Relaxed structures: I-4 ZnGa2S4(100) on P63mc CdSe(11-20)

2 cells of ZnGa2S4(100) on 2 of CdSe(11-20), with [001] along [1-101]; the film is strained by +1.7% and −4.8% in the plane and +1.8% along its normal. The learned potential PET-MAD placed the film on the substrate, for up to three pairs of terminations. DFT then relaxed up to 6 Å on each side of the interface, with the rest of the substrate held and the rest of the film rigid, and the same atoms of each slab alone.

The interface (44 Cd, 28 Ga, 56 S, 44 Se and 14 Zn atoms), relaxed in r2SCAN+rVV10:
186
Lattice="7.0487 7.4971 0 -7.0487 7.4971 0 0 0 57.6" pbc="T T F"
Se 0.739 2.359 7.088
Se -2.785 5.131 7.088
Se 4.264 5.131 7.088
Se 0.739 9.856 7.088
Cd -0.38 4.565 7.783
Cd -3.907 10.423 7.784
Cd 3.142 10.423 7.784
Cd -0.38 12.062 7.783
Cd -0.022 1.241 9.329
Cd -3.549 6.252 9.329
Cd 3.5 6.252 9.329
Cd -0.022 8.738 9.329
Se 0.823 6.218 9.423
Se -2.7 8.772 9.424
Se 4.348 8.772 9.424
Se 0.823 13.715 9.423
Se 0.837 2.482 11.537
Se -2.688 5.013 11.538
Se 4.361 5.013 11.538
Se 0.837 9.98 11.537
Cd -0.031 4.984 11.604
Cd -3.556 10.008 11.604
Cd 3.493 10.008 11.604
Cd -0.031 12.481 11.604
Cd -0.002 1.25 13.724
Cd -3.526 6.248 13.724
Se 0.87 6.248 13.724
Cd 3.523 6.248 13.724
Se -2.654 8.747 13.724
Cd -0.002 8.747 13.724
Se 4.394 8.747 13.724
Se 0.87 13.745 13.724
Se 0.87 2.499 15.888
Se -2.654 4.998 15.888
Cd -0.002 4.998 15.888
Se 4.394 4.998 15.888
Cd -3.526 9.996 15.888
Se 0.87 9.996 15.888
Cd 3.523 9.996 15.888
Cd -0.002 12.495 15.888
Cd -0.002 1.25 18.052
Cd -3.526 6.248 18.052
Se 0.87 6.248 18.052
Cd 3.523 6.248 18.052
Se -2.654 8.747 18.052
Cd -0.002 8.747 18.052
Se 4.394 8.747 18.052
Se 0.87 13.745 18.052
Se 0.87 2.499 20.217
Se -2.654 4.998 20.217
Cd -0.002 4.998 20.217
Se 4.394 4.998 20.217
Cd -3.526 9.996 20.217
Se 0.87 9.996 20.217
Cd 3.523 9.996 20.217
Cd -0.002 12.495 20.217
Cd -0.002 1.25 22.381
Cd -3.526 6.248 22.381
Se 0.87 6.248 22.381
Cd 3.523 6.248 22.381
Se -2.654 8.747 22.381
Cd -0.002 8.747 22.381
Se 4.394 8.747 22.381
Se 0.87 13.745 22.381
Se 0.893 2.531 24.49
Se -2.638 4.995 24.509
Cd -3.5 10.009 24.538
Cd 3.485 10.007 24.497
Cd -0.03 12.462 24.492
Cd 0.019 5.034 24.563
Se 4.373 5.022 24.57
Se 0.838 9.965 24.588
Cd -0.032 1.269 26.609
Cd -3.548 6.333 26.603
Se 4.36 8.723 26.643
Se 0.838 13.746 26.638
Se -2.635 8.815 26.734
Se 0.885 6.244 26.753
Cd 3.545 6.199 26.814
Cd 0.025 8.745 26.835
Cd 3.155 10.379 28.253
Cd -0.27 12.119 28.356
Cd -0.267 4.631 28.5
Cd -3.708 10.407 28.554
Se 0.851 2.359 28.785
Se -2.763 5.11 28.752
Se 4.381 5.204 29.096
Se 0.777 9.883 29.097
S -0.371 5.716 31.343
S -3.865 9.23 31.353
S -0.652 1.71 31.48
S -4.184 5.399 31.503
Ga 1.325 1.767 32.523
Ga -2.21 5.523 32.542
Zn 0.901 5.447 33.118
Zn -2.61 9.174 33.157
Ga 5.245 9.338 33.303
Ga 1.717 13.106 33.321
S 1.21 3.492 34.184
S -2.194 3.784 34.243
S -2.338 7.214 34.239
S 4.741 7.323 34.188
S 1.252 7.465 34.214
S -5.745 7.552 34.247
S 1.221 11.083 34.195
S -2.262 11.197 34.22
Ga 2.964 3.641 35.591
Ga -0.557 7.38 35.6
Ga 3.002 7.375 35.639
Ga -0.512 11.115 35.648
Zn 6.559 7.341 35.666
Zn 3.051 11.093 35.655
S -0.525 1.829 36.912
S -0.511 5.468 36.873
S 3.12 5.493 36.924
S -4.049 5.577 36.912
S -4.04 9.228 36.868
S -0.4 9.233 36.933
S 2.902 9.212 36.998
S -0.626 12.955 37.003
Ga 1.259 1.758 38.307
Ga -2.265 5.507 38.307
Zn 1.282 5.504 38.322
Zn -2.242 9.252 38.322
Ga 4.75 9.265 38.306
Ga 1.226 13.013 38.306
S -2.159 3.633 39.618
S 4.767 7.348 39.553
S -5.683 7.381 39.618
S 1.246 7.455 39.597
S 1.243 11.097 39.553
S -2.278 11.203 39.597
S 1.153 3.601 39.664
S -2.371 7.349 39.664
Ga 2.988 3.642 40.993
Ga -0.537 7.39 40.993
Ga 3.021 7.381 40.993
Zn 6.568 7.378 41.008
Ga -0.503 11.13 40.993
Zn 3.044 11.126 41.008
S -0.52 5.474 42.24
S -4.044 9.222 42.24
S -0.516 1.832 42.283
S 3.128 5.507 42.304
S -4.04 5.581 42.283
S -0.397 9.256 42.304
S 2.916 9.224 42.35
S -0.609 12.972 42.35
Ga 1.259 1.758 43.68
Ga -2.265 5.507 43.68
Zn 1.282 5.504 43.695
Zn -2.242 9.252 43.695
Ga 4.75 9.265 43.679
Ga 1.226 13.013 43.679
S 4.76 7.337 44.909
S 1.236 11.085 44.909
S -2.158 3.629 44.994
S 1.163 3.603 45.037
S -5.682 7.378 44.994
S -2.362 7.352 45.037
S 1.25 7.458 44.963
S -2.274 11.207 44.963
Ga 3.009 3.62 46.369
Ga -0.516 7.368 46.369
Ga 3.023 7.363 46.356
Zn 6.535 7.379 46.359
Ga -0.501 11.111 46.356
Zn 3.011 11.128 46.359
S -0.586 5.476 47.627
S -4.111 9.225 47.627
S -0.403 1.807 47.657
S 3.144 5.507 47.682
S -3.928 5.555 47.657
S 2.9 9.206 47.741
S -0.38 9.256 47.682
S -0.625 12.955 47.741
Ga 4.806 9.813 48.731
Ga 1.282 13.562 48.731
Zn 1.236 4.978 48.856
Zn -2.288 8.726 48.856
Ga 1.295 1.827 49.293
Ga -2.229 5.576 49.293
S -2.398 3.629 50.432
S -5.923 7.378 50.432
S 1.423 3.614 50.545
S -2.101 7.362 50.545

The strained slab of I-4 ZnGa2S4(100) alone (28 Ga, 56 S and 14 Zn atoms), relaxed in r2SCAN+rVV10:
98
Lattice="7.0487 7.4971 0 -7.0487 7.4971 0 0 0 33.6" pbc="T T F"
S -0.396 5.621 7.207
S -3.919 9.37 7.208
S -0.594 1.686 7.31
S -4.119 5.435 7.309
Ga 1.34 1.799 8.441
Ga -2.185 5.547 8.441
Zn 0.855 5.427 8.991
Zn -2.668 9.176 8.992
Ga 5.246 9.355 9.084
Ga 1.721 13.103 9.084
S 4.762 7.354 10.015
S 1.238 11.103 10.015
S 1.179 3.496 10.114
S -2.197 3.765 10.087
S -2.345 7.245 10.114
S -5.721 7.514 10.087
S 1.257 7.462 10.056
S -2.267 11.21 10.057
Ga 2.979 3.657 11.45
Zn 6.577 7.346 11.505
Ga -0.545 7.406 11.45
Ga 3.014 7.39 11.471
Ga -0.509 11.138 11.471
Zn 3.052 11.094 11.505
S -0.499 5.487 12.718
S -4.024 9.236 12.718
S -0.511 1.831 12.758
S 3.142 5.516 12.771
S -4.036 5.58 12.758
S 2.91 9.215 12.845
S -0.382 9.265 12.772
S -0.614 12.963 12.846
Ga 1.273 1.767 14.151
Ga -2.251 5.516 14.151
Zn 1.296 5.512 14.166
Zn -2.228 9.261 14.166
Ga 4.764 9.273 14.151
Ga 1.24 13.022 14.151
S 4.781 7.356 15.398
S 1.26 7.463 15.441
S 1.257 11.105 15.398
S -2.264 11.212 15.441
S -2.144 3.641 15.462
S 1.168 3.609 15.508
S -5.669 7.39 15.462
S -2.356 7.358 15.508
Ga 3.002 3.65 16.837
Ga -0.522 7.399 16.837
Ga 3.036 7.39 16.838
Ga -0.489 11.138 16.838
Zn 6.583 7.386 16.853
Zn 3.058 11.135 16.853
S -0.502 1.841 18.128
S -0.505 5.482 18.084
S 3.142 5.516 18.148
S -4.026 5.589 18.128
S -4.03 9.231 18.084
S -0.382 9.264 18.148
S 2.93 9.232 18.195
S -0.594 12.981 18.195
Ga 1.273 1.767 19.524
Ga -2.251 5.516 19.524
Zn 1.296 5.512 19.539
Zn -2.228 9.261 19.539
Ga 4.764 9.273 19.524
Ga 1.24 13.022 19.524
S -2.144 3.637 20.838
S 4.774 7.345 20.753
S -5.668 7.386 20.838
S 1.264 7.466 20.808
S 1.25 11.094 20.753
S -2.26 11.215 20.808
S 1.177 3.611 20.881
S -2.347 7.36 20.881
Ga 3.023 3.628 22.214
Ga -0.501 7.377 22.214
Ga 3.038 7.371 22.2
Zn 6.549 7.388 22.203
Ga -0.487 11.12 22.2
Zn 3.025 11.136 22.203
S -0.389 1.815 23.501
S -0.572 5.485 23.472
S 3.159 5.516 23.527
S -3.913 5.564 23.501
S -4.096 9.233 23.472
S -0.366 9.264 23.527
S 2.914 9.214 23.585
S -0.61 12.963 23.585
Ga 4.82 9.822 24.575
Ga 1.296 13.57 24.575
Zn 1.251 4.986 24.7
Zn -2.274 8.735 24.7
Ga 1.31 1.836 25.137
Ga -2.215 5.584 25.137
S -2.384 3.638 26.276
S -5.908 7.386 26.276
S 1.438 3.622 26.389
S -2.087 7.371 26.389
